Relaxed crystal structures

Ce2Ni7RhP (Amm2), relaxed in r2SCAN:
{"group": "Amm2", "cell": {"a": 3.902, "b": 16.046, "c": 4.981}, "sites": [["Ce", "4d", 0, 0.1257, 0], ["Ni", "2a", 0, 0, 0.5035], ["Ni", "4d", 0, 0.2062, 0.4999], ["Ni", "4e", 0.5, 0.1185, 0.4993], ["Ni", "4e", 0.5, 0.2496, 0.249], ["Rh", "2b", 0.5, 0, 0.8463], ["P", "2b", 0.5, 0, 0.2971]]}

Th2Ni7RhP (Amm2), relaxed in r2SCAN:
{"group": "Amm2", "cell": {"a": 3.94, "b": 16.286, "c": 4.998}, "sites": [["Th", "4d", 0, 0.1257, 0], ["Ni", "2a", 0, 0, 0.5046], ["Ni", "4d", 0, 0.2058, 0.4976], ["Ni", "4e", 0.5, 0.1188, 0.499], ["Ni", "4e", 0.5, 0.2496, 0.2473], ["Rh", "2b", 0.5, 0, 0.8475], ["P", "2b", 0.5, 0, 0.3033]]}

Th2Ni6Ru2P (Amm2), relaxed in r2SCAN:
{"group": "Amm2", "cell": {"a": 3.918, "b": 17.179, "c": 4.848}, "sites": [["Th", "4d", 0, 0.1215, 0], ["Ni", "2a", 0, 0, 0.5106], ["Ni", "4d", 0, 0.2111, 0.5002], ["Ru", "4e", 0.5, 0.1177, 0.5063], ["Ni", "4e", 0.5, 0.2486, 0.2519], ["Ni", "2b", 0.5, 0, 0.8335], ["P", "2b", 0.5, 0, 0.279]]}

Th2Ni4Cu4P (Amm2), relaxed in r2SCAN:
{"group": "Amm2", "cell": {"a": 3.969, "b": 16.613, "c": 4.95}, "sites": [["Th", "4d", 0, 0.1116, 0], ["Ni", "2a", 0, 0, 0.5035], ["Cu", "4d", 0, 0.2082, 0.4993], ["Ni", "4e", 0.5, 0.1166, 0.5035], ["Cu", "4e", 0.5, 0.2514, 0.2501], ["Ni", "2b", 0.5, 0, 0.8164], ["P", "2b", 0.5, 0, 0.2855]]}

Pa2Ni8P (Amm2), relaxed in r2SCAN:
{"group": "Amm2", "cell": {"a": 3.851, "b": 15.788, "c": 4.878}, "sites": [["Pa", "4d", 0, 0.1244, 0], ["Ni", "2a", 0, 0, 0.5124], ["Ni", "4d", 0, 0.2046, 0.5001], ["Ni", "4e", 0.5, 0.1156, 0.5112], ["Ni", "4e", 0.5, 0.2506, 0.2516], ["Ni", "2b", 0.5, 0, 0.8343], ["P", "2b", 0.5, 0, 0.2756]]}

Pa2Ni6Ir2P (Amm2), relaxed in r2SCAN:
{"group": "Amm2", "cell": {"a": 3.861, "b": 16.761, "c": 4.863}, "sites": [["Pa", "4d", 0, 0.125, 0], ["Ni", "2a", 0, 0, 0.5151], ["Ni", "4d", 0, 0.2104, 0.5042], ["Ir", "4e", 0.5, 0.1164, 0.5139], ["Ni", "4e", 0.5, 0.2493, 0.2565], ["Ni", "2b", 0.5, 0, 0.8421], ["P", "2b", 0.5, 0, 0.2696]]}

Th2Ni5Ru3P (Amm2), relaxed in PBE:
{"group": "Amm2", "cell": {"a": 3.982, "b": 17.051, "c": 5.041}, "sites": [["Th", "4d", 0, 0.1227, 0], ["Ni", "2a", 0, 0, 0.4934], ["Ni", "4d", 0, 0.2083, 0.4968], ["Ru", "4e", 0.5, 0.118, 0.501], ["Ni", "4e", 0.5, 0.2488, 0.2458], ["Ru", "2b", 0.5, 0, 0.8229], ["P", "2b", 0.5, 0, 0.2691]]}

Pa2Ni6Ru2P (Amm2), relaxed in r2SCAN:
{"group": "Amm2", "cell": {"a": 3.856, "b": 16.95, "c": 4.764}, "sites": [["Pa", "4d", 0, 0.124, 0], ["Ni", "2a", 0, 0, 0.5276], ["Ni", "4d", 0, 0.2102, 0.4956], ["Ru", "4e", 0.5, 0.117, 0.5249], ["Ni", "4e", 0.5, 0.2445, 0.2384], ["Ni", "2b", 0.5, 0, 0.8491], ["P", "2b", 0.5, 0, 0.2873]]}
